Relaxed point defects in ScSe2 (C2/m)

Each is one defect in a periodic cell, named by the atoms that it adds and removes. Nearby atoms may have rearranged, and its site needn't be the most stable one. Unless it was free, the lattice is the bulk crystal's, which may come from another functional.

One interstitial Sc atom (Sc17Se32, charge +2, atomic moments summing to 0.6 μB), relaxed in r2SCAN:
49
Lattice="0.9087 7.7821 -5.2898 0.9087 -7.7821 -5.2898 -14.2571 0 -0.035" pbc="T T T"
Sc -10.202 -0.152 -9.486
Se -4.828 -0.073 -9.512
Se -8.275 -2.028 -9.118
Se -1.054 -0.115 -9.126
Se -8.213 1.883 -9.067
Sc -5.764 1.949 -7.955
Se -10.468 -3.84 -6.777
Se -3.252 -1.889 -6.801
Se -10.476 0.053 -6.805
Se -3.313 2.017 -6.846
Se -10.474 4.014 -6.786
Sc -8.577 -5.73 -6.471
Se -6.688 -3.771 -6.494
Se 0.554 -5.739 -6.396
Sc -1.32 -3.796 -6.437
Sc -8.643 -1.909 -6.441
Se 0.54 -1.841 -6.417
Sc -1.351 0.044 -6.444
Sc -8.774 2.044 -6.351
Se 0.469 2.045 -6.417
Se -6.701 3.972 -6.401
Sc -1.325 4.053 -6.429
Se 0.558 5.949 -6.422
Sc -8.599 5.983 -6.439
Se -6.767 0.115 -6.284
Sc -3.663 -5.927 -4.273
Se -5.671 -3.999 -4.338
Se -12.907 -5.928 -4.205
Sc -11.086 -3.928 -4.178
Se -12.978 -2.043 -4.207
Sc -3.795 -1.975 -4.183
Sc -11.117 -0.089 -4.187
Sc -3.86 1.848 -4.154
Se -12.991 1.856 -4.227
Sc -11.113 3.807 -4.179
Se -5.782 3.767 -4.215
Se -12.993 5.733 -4.202
Sc -3.837 5.699 -4.185
Se -5.749 -0.112 -4.128
Se -1.96 -3.937 -3.819
Se -9.185 -1.995 -3.822
Se -1.97 -0.043 -3.845
Se -9.195 1.869 -3.804
Se -2.004 3.801 -3.85
Se -4.162 -1.855 -1.506
Se -11.341 0.098 -1.486
Se -4.151 2.029 -1.531
Sc -2.232 0.091 -1.154
Se -7.564 0.133 -1.119

One interstitial Sc atom (Sc17Se32, charge +3), relaxed in HSE06:
49
Lattice="0.9087 7.7821 -5.2898 0.9087 -7.7821 -5.2898 -14.2571 0 -0.035" pbc="T T T"
Se -4.797 0.031 -9.578
Sc -10.198 -0.053 -9.474
Se -8.316 -1.968 -9.113
Se -1.067 -0.034 -9.128
Se -8.2 1.954 -9.051
Sc -5.764 1.95 -7.959
Se -3.33 1.946 -6.861
Se -10.429 -3.931 -6.767
Se -3.214 -1.976 -6.798
Se -10.464 -0.04 -6.786
Se -10.46 3.933 -6.787
Sc -8.572 -5.835 -6.464
Se 0.588 -5.836 -6.403
Se -6.643 -3.905 -6.441
Sc -1.297 -3.895 -6.441
Sc -8.615 -2.006 -6.431
Se 0.571 -1.946 -6.424
Sc -1.329 -0.063 -6.439
Se 0.473 1.946 -6.414
Sc -1.33 3.951 -6.439
Se 0.571 5.836 -6.424
Sc -8.613 5.902 -6.431
Se -6.728 0.029 -6.346
Sc -8.793 1.944 -6.343
Se -6.73 3.867 -6.338
Sc -3.644 -5.828 -4.277
Se -5.708 -3.911 -4.281
Se -12.909 -5.83 -4.205
Sc -11.108 -3.821 -4.185
Se -13.009 -1.937 -4.202
Sc -3.822 -1.876 -4.192
Sc -11.14 0.011 -4.183
Se -5.795 0.023 -4.185
Se -13.025 1.953 -4.216
Sc -3.865 1.951 -4.157
Sc -11.14 3.897 -4.186
Se -5.793 3.878 -4.177
Se -13.009 5.845 -4.202
Sc -3.823 5.779 -4.192
Se -2.006 0.047 -3.857
Se -2.006 3.855 -3.856
Se -1.973 -3.842 -3.838
Se -9.223 -1.907 -3.824
Se -9.213 1.954 -3.804
Se -4.122 -1.915 -1.509
Se -11.34 0.044 -1.478
Se -4.134 1.944 -1.527
Se -7.552 0.022 -1.159
Sc -2.205 0.002 -1.149

One interstitial Sc atom (Sc17Se32, charge +2, atomic moments summing to 0.6 μB), relaxed in HSE06:
49
Lattice="0.9087 7.7821 -5.2898 0.9087 -7.7821 -5.2898 -14.2571 0 -0.035" pbc="T T T"
Sc -10.19 -0.145 -9.482
Se -4.823 -0.058 -9.523
Se -8.282 -2.032 -9.118
Se -1.059 -0.115 -9.131
Se -8.214 1.892 -9.065
Sc -5.764 1.949 -7.956
Se -10.464 -3.838 -6.775
Se -3.246 -1.9 -6.805
Se -10.465 0.048 -6.799
Se -3.314 2.007 -6.848
Se -10.469 4.015 -6.783
Sc -8.585 -5.733 -6.462
Se -6.692 -3.786 -6.484
Se 0.562 -5.753 -6.392
Sc -1.32 -3.807 -6.436
Sc -8.639 -1.914 -6.432
Se 0.544 -1.857 -6.415
Sc -1.358 0.025 -6.444
Se 0.455 2.029 -6.413
Se -6.706 3.957 -6.39
Sc -1.338 4.043 -6.431
Se 0.555 5.93 -6.419
Sc -8.61 5.976 -6.433
Se -6.763 0.122 -6.283
Sc -8.776 2.038 -6.346
Sc -3.661 -5.921 -4.278
Se -5.674 -4.005 -4.34
Se -12.892 -5.913 -4.21
Sc -11.078 -3.909 -4.18
Se -12.98 -2.026 -4.21
Sc -3.798 -1.969 -4.191
Sc -11.117 -0.076 -4.187
Sc -3.852 1.85 -4.162
Se -12.999 1.87 -4.23
Sc -11.114 3.815 -4.18
Se -5.775 3.776 -4.22
Sc -3.827 5.705 -4.19
Se -12.992 5.751 -4.206
Se -5.745 -0.097 -4.139
Se -2.005 3.796 -3.853
Se -1.972 -3.931 -3.825
Se -9.191 -1.983 -3.818
Se -1.973 -0.045 -3.849
Se -9.203 1.877 -3.802
Se -4.155 -1.851 -1.505
Se -11.34 0.103 -1.48
Se -4.142 2.022 -1.531
Sc -2.232 0.084 -1.154
Se -7.57 0.123 -1.114

One interstitial Sc atom (Sc17Se32, charge +1), relaxed in HSE06:
49
Lattice="0.9087 7.7821 -5.2898 0.9087 -7.7821 -5.2898 -14.2571 0 -0.035" pbc="T T T"
Sc -10.172 -0.163 -9.493
Se -4.827 -0.089 -9.503
Se -8.255 -2.042 -9.131
Se -1.048 -0.148 -9.121
Se -8.213 1.887 -9.082
Sc -5.764 1.95 -7.956
Se -10.484 -3.792 -6.792
Se -3.272 -1.883 -6.8
Se -10.471 0.083 -6.812
Se -3.315 2.011 -6.831
Se -10.48 4.047 -6.794
Sc -8.59 -5.695 -6.468
Se -6.725 -3.736 -6.505
Se 0.534 -5.733 -6.386
Sc -1.343 -3.787 -6.428
Sc -8.644 -1.883 -6.441
Se 0.517 -1.832 -6.408
Sc -1.388 0.048 -6.436
Se 0.439 2.049 -6.406
Sc -8.769 2.064 -6.358
Se -6.702 3.988 -6.41
Sc -1.356 4.061 -6.42
Sc -8.615 5.997 -6.444
Se 0.531 5.959 -6.413
Se -6.78 0.17 -6.27
Se -5.657 -4.053 -4.353
Sc -3.669 -5.947 -4.266
Se -12.876 -5.933 -4.217
Sc -11.048 -3.932 -4.188
Se -12.954 -2.052 -4.216
Sc -3.793 -2 -4.182
Sc -11.093 -0.096 -4.196
Se -12.971 1.85 -4.237
Sc -3.847 1.812 -4.156
Se -5.76 3.738 -4.235
Sc -11.079 3.796 -4.186
Se -12.967 5.722 -4.21
Sc -3.822 5.685 -4.179
Se -5.712 -0.147 -4.119
Se -1.966 -3.966 -3.812
Se -9.165 -2.001 -3.822
Se -1.953 -0.091 -3.832
Se -9.184 1.86 -3.808
Se -1.999 3.767 -3.84
Se -4.181 -1.842 -1.491
Se -11.347 0.132 -1.494
Se -4.162 2.04 -1.526
Sc -2.266 0.103 -1.148
Se -7.585 0.161 -1.098

One Sc vacancy (Sc15Se32, charge +1), loosely relaxed in r2SCAN:
47
Lattice="0.9087 7.7821 -5.2898 0.9087 -7.7821 -5.2898 -14.2571 0 -0.035" pbc="T T T"
Se -4.917 -0.014 -9.409
Se -11.536 1.754 -9.398
Se -8.898 -1.783 -9.292
Se -8.892 1.779 -9.301
Se -1.152 -0.006 -9.125
Se -10.456 -3.875 -6.817
Se -3.199 -1.961 -6.751
Se -3.202 1.956 -6.752
Se -10.449 3.888 -6.812
Se -10.427 0.009 -6.723
Se 0.582 -1.916 -6.572
Se 0.585 1.93 -6.571
Sc -8.662 -5.868 -6.495
Sc -8.623 -1.908 -6.495
Sc -8.619 1.917 -6.495
Sc -8.653 5.882 -6.482
Se -6.726 -3.919 -6.416
Sc -1.295 -3.838 -6.36
Se -6.667 0.006 -6.419
Sc -1.343 0.004 -6.42
Sc -1.3 3.84 -6.363
Se -6.714 3.937 -6.42
Se 0.681 -5.842 -6.128
Se 0.678 5.843 -6.135
Se -13.012 -1.882 -4.323
Se -13.01 1.863 -4.321
Sc -3.924 -5.841 -4.194
Se -5.838 -3.907 -4.216
Sc -11.07 -3.678 -4.202
Sc -3.923 -1.955 -4.189
Sc -10.943 -0.007 -4.199
Se -5.838 -0.01 -4.198
Sc -3.918 1.935 -4.187
Sc -11.076 3.669 -4.209
Se -5.834 3.883 -4.216
Sc -3.921 5.817 -4.194
Se -12.463 5.999 -4.11
Se -2.039 -3.885 -3.8
Se -9.089 -1.987 -3.832
Se -2.038 -0.008 -3.819
Se -9.09 1.987 -3.842
Se -2.035 3.871 -3.799
Se -11.369 0.003 -1.663
Se -4.001 -1.948 -1.452
Se -3.999 1.95 -1.452
Sc -2.165 0 -1.093
Se -7.64 0.012 -1.014

One Sc vacancy (Sc15Se32, charge +3), relaxed in r2SCAN:
47
Lattice="0.9087 7.7821 -5.2898 0.9087 -7.7821 -5.2898 -14.2571 0 -0.035" pbc="T T T"
Se -10.134 -0.18 -9.709
Se -11.912 1.672 -9.45
Se -4.923 -0.003 -9.436
Se -1.13 0.011 -9.124
Se -8.223 1.924 -9.063
Se -10.193 -3.81 -6.785
Se -3.217 -1.96 -6.769
Se -10.229 -0.165 -6.83
Se -3.246 1.918 -6.767
Se -6.501 -3.917 -6.662
Se -6.505 3.8 -6.57
Se -10.268 3.951 -6.593
Sc -1.373 -3.847 -6.389
Se 0.582 -1.968 -6.415
Se -6.52 0.004 -6.412
Sc -1.359 -0.01 -6.415
Sc -8.44 1.902 -6.374
Se 0.535 1.964 -6.412
Sc -1.433 3.878 -6.406
Sc -8.279 5.75 -6.438
Se 0.562 5.8 -6.433
Se 0.667 -5.859 -6.294
Sc -8.38 -5.814 -6.309
Sc -8.265 -1.984 -6.1
Se -5.863 -3.837 -4.383
Sc -11.093 -0.175 -4.396
Se -5.844 3.932 -4.301
Se -12.849 5.826 -4.284
Sc -3.923 -5.828 -4.176
Sc -10.975 -3.985 -4.154
Se -12.954 -2.158 -4.198
Sc -3.896 -1.914 -4.176
Se -5.809 0.017 -4.153
Se -13.123 1.679 -4.17
Sc -3.9 1.966 -4.164
Sc -11.27 3.486 -4.159
Sc -3.887 5.858 -4.174
Se -2.054 -3.898 -3.799
Se -2.04 0.003 -3.823
Se -9.333 1.748 -3.782
Se -2.012 3.891 -3.8
Se -9.189 -1.946 -3.704
Se -4.145 -1.948 -1.48
Se -4.081 1.953 -1.467
Se -11.253 -0.029 -1.413
Se -7.448 -0.01 -1.116
Sc -2.272 -0.023 -1.126

One Sc vacancy (Sc15Se32, charge -1, atomic moments summing to 1.3 μB), loosely relaxed in r2SCAN:
47
Lattice="0.9087 7.7821 -5.2898 0.9087 -7.7821 -5.2898 -14.2571 0 -0.035" pbc="T T T"
Se -4.929 -0.004 -9.466
Se -8.244 -2.041 -9.102
Se -1.166 -0.003 -9.126
Se -8.246 2.028 -9.103
Se -10.487 -3.892 -6.803
Se -3.225 -1.94 -6.773
Se -3.227 1.938 -6.774
Se -10.486 3.9 -6.803
Se -10.458 0.002 -6.749
Sc -8.642 -1.884 -6.502
Se 0.548 -1.937 -6.457
Sc -8.646 1.889 -6.492
Se 0.553 1.944 -6.47
Sc -8.651 -5.878 -6.402
Se -6.717 -3.873 -6.422
Sc -1.358 -3.85 -6.396
Se -6.664 0.007 -6.428
Sc -1.346 0.003 -6.407
Se -6.715 3.885 -6.419
Sc -1.359 3.85 -6.398
Sc -8.649 5.885 -6.4
Se 0.517 -5.827 -6.304
Se 0.518 5.825 -6.306
Se -12.67 -6.012 -4.29
Se -12.927 -1.969 -4.252
Se -12.931 1.948 -4.262
Se -12.723 5.963 -4.259
Sc -3.964 -5.835 -4.209
Sc -10.928 -3.864 -4.163
Se -5.828 -3.899 -4.222
Sc -3.969 -1.949 -4.208
Sc -10.941 -0.004 -4.161
Se -5.844 -0.003 -4.209
Sc -3.965 1.944 -4.207
Sc -10.936 3.859 -4.165
Se -5.824 3.887 -4.221
Sc -3.965 5.83 -4.209
Se -2.075 -3.889 -3.826
Se -9.094 -1.954 -3.814
Se -2.07 -0.005 -3.831
Se -9.097 1.949 -3.816
Se -2.072 3.886 -3.825
Se -11.336 0.002 -1.559
Se -4.117 -1.962 -1.483
Se -4.115 1.96 -1.483
Se -7.595 0.007 -1.093
Sc -2.283 -0.003 -1.116

One Sc vacancy (Sc15Se32, charge -3), relaxed in r2SCAN:
47
Lattice="0.9087 7.7821 -5.2898 0.9087 -7.7821 -5.2898 -14.2571 0 -0.035" pbc="T T T"
Se -4.896 -0.005 -9.404
Se -8.304 -2.008 -9.166
Se -8.308 2.026 -9.171
Se -1.157 0 -9.034
Se -10.476 -3.881 -6.838
Se -10.407 0.012 -6.791
Se -10.474 3.895 -6.835
Se -3.162 -2.026 -6.673
Se -3.161 1.986 -6.668
Sc -8.625 -1.888 -6.564
Sc -8.619 1.909 -6.557
Sc -8.633 -5.868 -6.411
Se -6.708 -3.885 -6.433
Se 0.555 -1.938 -6.44
Se -6.64 0.009 -6.364
Se 0.558 1.899 -6.424
Se -6.701 3.902 -6.429
Sc -8.633 5.881 -6.416
Sc -1.369 -0.025 -6.342
Sc -1.105 -4.059 -6.146
Sc -1.114 4.007 -6.141
Se -13.414 5.298 -4.554
Se -13.4 -5.252 -4.519
Se -12.781 -1.801 -4.301
Se -12.789 1.824 -4.277
Sc -11.007 -3.874 -4.228
Se -5.837 -3.906 -4.227
Sc -10.793 0.013 -4.202
Sc -11.018 3.902 -4.226
Se -5.824 3.896 -4.227
Sc -3.934 -5.811 -4.095
Sc -3.967 -1.961 -4.141
Se -5.858 0.003 -4.124
Sc -3.945 1.954 -4.125
Sc -3.93 5.806 -4.094
Se -9.065 -2.03 -3.865
Se -9.074 2.059 -3.873
Se -2.095 -0.011 -3.787
Se -2.164 -3.861 -3.671
Se -2.147 3.85 -3.657
Se -11.283 0.006 -1.6
Se -0.272 -1.867 -1.473
Se -4.061 -1.955 -1.36
Se -0.258 1.791 -1.406
Se -4.058 1.901 -1.359
Se -7.583 0.006 -1.028
Sc -2.186 -0.038 -1.011

One Sc vacancy (Sc15Se32, charge -2, atomic moments summing to 0.7 μB), relaxed in r2SCAN:
47
Lattice="0.9087 7.7821 -5.2898 0.9087 -7.7821 -5.2898 -14.2571 0 -0.035" pbc="T T T"
Se -4.915 -0.002 -9.406
Se -8.295 -2.02 -9.157
Se -8.302 2.018 -9.16
Se -1.149 -0.001 -9.055
Se -10.461 -3.892 -6.832
Se -10.389 0.006 -6.767
Se -10.461 3.898 -6.83
Se -3.148 -2.004 -6.688
Se -3.15 1.979 -6.683
Sc -8.61 -1.889 -6.561
Sc -8.605 1.903 -6.555
Sc -8.631 -5.88 -6.4
Se -6.698 -3.893 -6.408
Se 0.583 -1.922 -6.446
Se -6.62 0.007 -6.384
Se 0.586 1.902 -6.449
Se -6.693 3.907 -6.407
Sc -8.631 5.888 -6.402
Sc -1.36 -0.013 -6.348
Sc -1.136 -4.019 -6.155
Sc -1.14 3.987 -6.157
Se -13.4 -5.166 -4.531
Se -13.404 5.173 -4.543
Se -12.816 -1.802 -4.286
Se -12.813 1.796 -4.289
Sc -10.954 -3.865 -4.205
Se -5.848 -3.903 -4.202
Sc -3.966 -1.96 -4.16
Sc -10.775 0.003 -4.186
Sc -10.961 3.872 -4.206
Se -5.843 3.894 -4.201
Sc -3.942 -5.817 -4.114
Se -5.855 -0.001 -4.142
Sc -3.955 1.953 -4.149
Sc -3.941 5.814 -4.119
Se -9.052 -2.022 -3.854
Se -9.056 2.03 -3.857
Se -2.086 -0.006 -3.783
Se -2.177 -3.869 -3.679
Se -2.167 3.862 -3.67
Se -11.289 0.004 -1.595
Se -4.088 -1.957 -1.39
Se -0.299 -1.85 -1.408
Se -0.289 1.823 -1.39
Se -4.087 1.93 -1.386
Se -7.572 0.005 -1.039
Sc -2.257 -0.017 -1.047

One Sc vacancy (Sc15Se32, atomic moments summing to 0.7 μB), loosely relaxed in r2SCAN:
47
Lattice="0.9087 7.7821 -5.2898 0.9087 -7.7821 -5.2898 -14.2571 0 -0.035" pbc="T T T"
Se -4.921 0.003 -9.438
Se -11.559 1.786 -9.382
Se -8.95 1.741 -9.302
Se -8.205 -2.05 -9.087
Se -1.16 -0.029 -9.125
Se -10.494 -3.844 -6.817
Se -3.204 -1.983 -6.76
Se -3.224 1.912 -6.77
Se -10.451 3.927 -6.793
Se -10.443 -0.018 -6.728
Sc -8.683 -5.835 -6.498
Sc -8.618 -1.878 -6.5
Se 0.578 -1.939 -6.525
Sc -8.653 1.921 -6.458
Se 0.566 1.924 -6.514
Se -6.73 -3.886 -6.391
Sc -1.291 -3.868 -6.375
Se -6.663 0.034 -6.423
Sc -1.343 -0.024 -6.415
Sc -1.361 3.816 -6.391
Se -6.721 3.931 -6.442
Se 0.555 5.768 -6.363
Sc -8.643 5.925 -6.378
Se 0.65 -5.893 -6.113
Se -12.987 -1.862 -4.289
Se -12.935 1.985 -4.296
Se -12.711 6.025 -4.317
Sc -3.929 -5.849 -4.204
Se -5.825 -3.932 -4.198
Sc -11.015 -3.644 -4.172
Sc -3.953 -1.962 -4.202
Se -5.837 0.002 -4.2
Sc -10.949 0.055 -4.182
Sc -3.926 1.931 -4.197
Sc -10.976 3.932 -4.176
Se -5.828 3.852 -4.243
Sc -3.956 5.81 -4.203
Se -2.055 -3.89 -3.818
Se -9.065 -1.99 -3.801
Se -2.05 -0.017 -3.828
Se -9.112 1.968 -3.83
Se -2.046 3.878 -3.817
Se -11.361 -0.026 -1.619
Se -4.095 -1.969 -1.471
Se -4.016 1.943 -1.468
Sc -2.222 -0.053 -1.103
Se -7.622 0.072 -1.052

One Sc vacancy (Sc15Se32, charge -2, atomic moments summing to 0.7 μB), loosely relaxed in HSE06:
47
Lattice="0.9087 7.7821 -5.2898 0.9087 -7.7821 -5.2898 -14.2571 0 -0.035" pbc="T T T"
Se -4.915 0.007 -9.421
Se -8.249 -1.99 -9.158
Se -8.315 2.064 -9.168
Se -1.156 -0.013 -9.036
Se -10.471 -3.902 -6.87
Se -10.406 -0.004 -6.774
Se -10.475 3.891 -6.842
Se -3.128 -2.03 -6.674
Se -3.158 1.98 -6.671
Sc -8.613 1.892 -6.568
Sc -8.613 -1.902 -6.546
Se 0.57 1.919 -6.468
Sc -8.628 -5.885 -6.404
Se -6.703 -3.9 -6.412
Se 0.568 -1.924 -6.416
Se -6.629 -0.01 -6.39
Se -6.7 3.889 -6.426
Sc -8.625 5.877 -6.429
Sc -1.371 -0.011 -6.328
Sc -1.201 3.97 -6.154
Sc -1.121 -4.046 -6.141
Se -13.422 -5.228 -4.566
Se -13.382 5.066 -4.508
Se -12.824 -1.756 -4.27
Se -12.809 1.918 -4.323
Sc -11.013 -3.871 -4.244
Se -5.841 -3.898 -4.214
Sc -3.971 -1.957 -4.154
Sc -10.775 0.019 -4.195
Se -5.878 -0.011 -4.151
Sc -10.819 3.862 -4.208
Se -5.855 3.899 -4.222
Sc -3.942 -5.814 -4.093
Sc -3.991 1.949 -4.144
Sc -3.958 5.817 -4.096
Se -9.081 -2.035 -3.872
Se -8.991 2.006 -3.857
Se -2.104 -0.009 -3.764
Se -2.165 -3.854 -3.667
Se -2.188 3.844 -3.667
Se -11.283 0.001 -1.618
Se -4.103 -1.983 -1.375
Se -0.332 1.754 -1.422
Se -4.108 1.95 -1.367
Se -0.263 -1.862 -1.308
Se -7.576 -0.002 -1.043
Sc -2.338 0.003 -1.045

One Sc vacancy (Sc15Se32, charge -3), relaxed in HSE06:
47
Lattice="0.9087 7.7821 -5.2898 0.9087 -7.7821 -5.2898 -14.2571 0 -0.035" pbc="T T T"
Se -4.901 -0.004 -9.424
Se -8.306 -2.034 -9.162
Se -8.304 2.051 -9.163
Se -1.166 0 -9.032
Se -10.469 -3.884 -6.845
Se -10.395 0.008 -6.777
Se -10.47 3.896 -6.845
Se -3.139 -2.03 -6.67
Se -3.142 1.997 -6.667
Sc -8.62 -1.896 -6.554
Sc -8.617 1.908 -6.548
Sc -8.636 -5.869 -6.407
Se -6.705 -3.891 -6.422
Se 0.563 -1.93 -6.412
Se -6.636 0.005 -6.367
Se 0.568 1.899 -6.404
Se -6.701 3.901 -6.418
Sc -8.636 5.878 -6.413
Sc -1.362 -0.017 -6.338
Sc -1.112 -4.051 -6.137
Sc -1.119 4.005 -6.139
Se -13.432 5.269 -4.563
Se -13.424 -5.231 -4.538
Se -12.771 -1.793 -4.286
Se -12.778 1.812 -4.269
Sc -11.012 -3.87 -4.241
Se -5.831 -3.901 -4.228
Sc -10.77 0.013 -4.2
Sc -11.021 3.893 -4.241
Se -5.823 3.897 -4.226
Sc -3.936 -5.817 -4.1
Sc -3.961 -1.955 -4.144
Se -5.858 0.001 -4.138
Sc -3.949 1.951 -4.135
Sc -3.932 5.813 -4.098
Se -9.059 -2.039 -3.863
Se -9.061 2.063 -3.868
Se -2.1 -0.007 -3.782
Se -2.175 -3.863 -3.67
Se -2.163 3.852 -3.66
Se -11.27 0.005 -1.618
Se -0.293 -1.87 -1.472
Se -4.058 -1.957 -1.359
Se -0.282 1.804 -1.416
Se -4.054 1.906 -1.36
Se -7.589 0.004 -1.036
Sc -2.199 -0.035 -1.017

One Sc vacancy (Sc15Se32, charge +1), relaxed in HSE06:
47
Lattice="0.9087 7.7821 -5.2898 0.9087 -7.7821 -5.2898 -14.2571 0 -0.035" pbc="T T T"
Se -11.524 -1.788 -9.388
Se -4.915 -0.004 -9.435
Se -11.51 1.775 -9.387
Se -9.016 -1.764 -9.336
Se -8.998 1.765 -9.335
Se -1.16 -0.002 -9.11
Se -10.442 -3.875 -6.82
Se -3.178 -1.974 -6.756
Se -3.18 1.965 -6.758
Se -10.442 3.874 -6.819
Se -10.433 0.002 -6.704
Sc -8.664 -5.879 -6.507
Sc -8.629 -1.91 -6.48
Se 0.58 -1.914 -6.535
Se -6.677 0.001 -6.453
Sc -8.625 1.91 -6.48
Se 0.581 1.915 -6.535
Sc -8.666 5.879 -6.502
Se -6.737 -3.924 -6.407
Sc -1.348 -0.001 -6.408
Se -6.734 3.929 -6.409
Sc -1.276 -3.842 -6.341
Sc -1.28 3.836 -6.343
Se 0.751 -5.846 -6.142
Se 0.753 5.84 -6.15
Se -13.024 -1.85 -4.294
Se -13.026 1.842 -4.293
Sc -3.92 -5.832 -4.202
Se -5.833 -3.898 -4.223
Sc -11.099 -3.645 -4.221
Sc -3.921 -1.947 -4.191
Sc -10.948 -0.002 -4.181
Se -5.842 -0.004 -4.242
Sc -3.92 1.941 -4.191
Sc -11.105 3.64 -4.222
Se -5.833 3.89 -4.223
Sc -3.92 5.825 -4.202
Se -9.094 -2 -3.85
Se -9.094 2.003 -3.856
Se -2.05 -3.885 -3.787
Se -2.051 -0.003 -3.81
Se -2.049 3.881 -3.787
Se -11.368 0.002 -1.653
Se -3.947 -1.941 -1.448
Se -3.944 1.935 -1.448
Sc -2.113 -0.005 -1.066
Se -7.646 0.001 -1.029

One Sc vacancy (Sc15Se32, charge +3), relaxed in HSE06:
47
Lattice="0.9087 7.7821 -5.2898 0.9087 -7.7821 -5.2898 -14.2571 0 -0.035" pbc="T T T"
Se -10.189 -0.133 -9.717
Se -11.897 1.655 -9.474
Se -4.918 -0.007 -9.44
Se -1.135 0.009 -9.126
Se -8.25 1.931 -9.06
Se -10.182 -3.804 -6.783
Se -3.203 -1.963 -6.771
Se -10.223 -0.154 -6.834
Se -3.229 1.917 -6.766
Se -6.503 -3.905 -6.631
Se -6.506 3.797 -6.559
Se -10.256 3.956 -6.583
Sc -1.37 -3.852 -6.384
Se 0.583 -1.978 -6.416
Se -6.524 0.009 -6.405
Sc -1.356 -0.016 -6.42
Sc -8.441 1.907 -6.368
Se 0.536 1.959 -6.416
Sc -1.424 3.87 -6.399
Sc -8.266 5.753 -6.444
Se 0.576 5.801 -6.437
Se 0.671 -5.891 -6.313
Sc -8.382 -5.805 -6.297
Sc -8.269 -1.973 -6.1
Se -5.852 -3.842 -4.361
Sc -11.124 -0.172 -4.411
Se -5.833 3.922 -4.298
Se -12.826 5.855 -4.298
Sc -3.921 -5.831 -4.177
Sc -10.964 -3.971 -4.155
Se -12.96 -2.169 -4.204
Sc -3.894 -1.921 -4.183
Se -5.807 0.01 -4.155
Se -13.132 1.688 -4.177
Sc -3.898 1.958 -4.168
Sc -11.273 3.476 -4.158
Sc -3.886 5.853 -4.181
Se -2.053 -3.898 -3.797
Se -2.045 -0.001 -3.827
Se -9.361 1.728 -3.772
Se -2.019 3.889 -3.797
Se -9.217 -1.927 -3.709
Se -4.129 -1.955 -1.482
Se -4.066 1.951 -1.464
Se -11.242 -0.028 -1.388
Se -7.451 -0.003 -1.111
Sc -2.276 -0.03 -1.13

One Sc vacancy (Sc15Se32, charge -1, atomic moments summing to 1.3 μB), relaxed in HSE06:
47
Lattice="0.9087 7.7821 -5.2898 0.9087 -7.7821 -5.2898 -14.2571 0 -0.035" pbc="T T T"
Se -4.926 -0.002 -9.474
Se -8.297 -2.031 -9.109
Se -1.183 -0.002 -9.126
Se -8.301 2.021 -9.113
Se -10.48 -3.892 -6.795
Se -3.215 -1.927 -6.777
Se -3.217 1.922 -6.776
Se -10.481 3.897 -6.795
Se -10.454 0.002 -6.731
Sc -8.639 -1.889 -6.494
Se 0.564 -1.94 -6.46
Sc -8.639 1.893 -6.489
Se 0.566 1.941 -6.471
Sc -8.648 -5.882 -6.391
Se -6.719 -3.882 -6.408
Sc -1.358 -3.832 -6.393
Se -6.659 0.004 -6.429
Sc -1.33 0 -6.402
Sc -1.36 3.828 -6.395
Se -6.72 3.891 -6.406
Sc -8.649 5.887 -6.389
Se 0.513 -5.822 -6.303
Se 0.516 5.815 -6.303
Se -12.664 -6.002 -4.309
Se -12.925 -1.957 -4.258
Se -12.928 1.943 -4.267
Se -12.716 5.961 -4.28
Sc -3.969 -5.831 -4.216
Se -5.838 -3.897 -4.216
Sc -10.924 -3.845 -4.16
Sc -3.972 -1.952 -4.214
Sc -10.926 -0.002 -4.155
Se -5.841 -0.002 -4.216
Sc -3.969 1.949 -4.212
Sc -10.929 3.844 -4.161
Se -5.836 3.89 -4.215
Sc -3.969 5.828 -4.216
Se -2.087 -3.889 -3.824
Se -9.089 -1.963 -3.814
Se -2.087 -0.003 -3.831
Se -9.091 1.96 -3.818
Se -2.086 3.887 -3.825
Se -11.324 0.003 -1.566
Se -4.093 -1.969 -1.485
Se -4.09 1.964 -1.484
Se -7.587 0.004 -1.096
Sc -2.281 -0.004 -1.113

One Sc vacancy (Sc15Se32, atomic moments summing to 0.7 μB), relaxed in HSE06:
47
Lattice="0.9087 7.7821 -5.2898 0.9087 -7.7821 -5.2898 -14.2571 0 -0.035" pbc="T T T"
Se -4.921 0.001 -9.452
Se -11.542 1.817 -9.365
Se -9.053 1.746 -9.338
Se -8.252 -2.038 -9.098
Se -1.174 -0.026 -9.123
Se -10.487 -3.847 -6.814
Se -3.176 -1.99 -6.76
Se -3.221 1.899 -6.779
Se -10.454 3.923 -6.794
Se -10.451 -0.014 -6.718
Sc -8.689 -5.85 -6.511
Sc -8.608 -1.882 -6.5
Se 0.59 -1.938 -6.517
Se 0.565 1.921 -6.493
Se -6.735 -3.9 -6.383
Sc -1.273 -3.872 -6.36
Se -6.665 0.025 -6.43
Sc -1.335 -0.023 -6.407
Sc -8.666 1.917 -6.448
Sc -1.367 3.794 -6.387
Se -6.728 3.918 -6.432
Se 0.555 5.755 -6.351
Sc -8.632 5.91 -6.37
Se 0.72 -5.901 -6.121
Se -13.006 -1.823 -4.282
Se -12.932 1.99 -4.288
Se -12.715 6.019 -4.326
Sc -3.935 -5.847 -4.216
Se -5.828 -3.924 -4.199
Sc -11.028 -3.586 -4.179
Sc -3.955 -1.962 -4.207
Se -5.842 -0.001 -4.217
Sc -10.943 0.068 -4.172
Sc -3.936 1.931 -4.205
Sc -10.962 3.912 -4.178
Se -5.841 3.857 -4.243
Sc -3.961 5.808 -4.207
Se -2.07 -3.894 -3.811
Se -9.055 -1.974 -3.81
Se -2.066 -0.016 -3.824
Se -9.094 1.98 -3.832
Se -2.064 3.878 -3.81
Se -11.343 -0.036 -1.62
Se -4.065 -1.967 -1.47
Se -3.976 1.936 -1.467
Sc -2.199 -0.052 -1.092
Se -7.619 0.055 -1.062
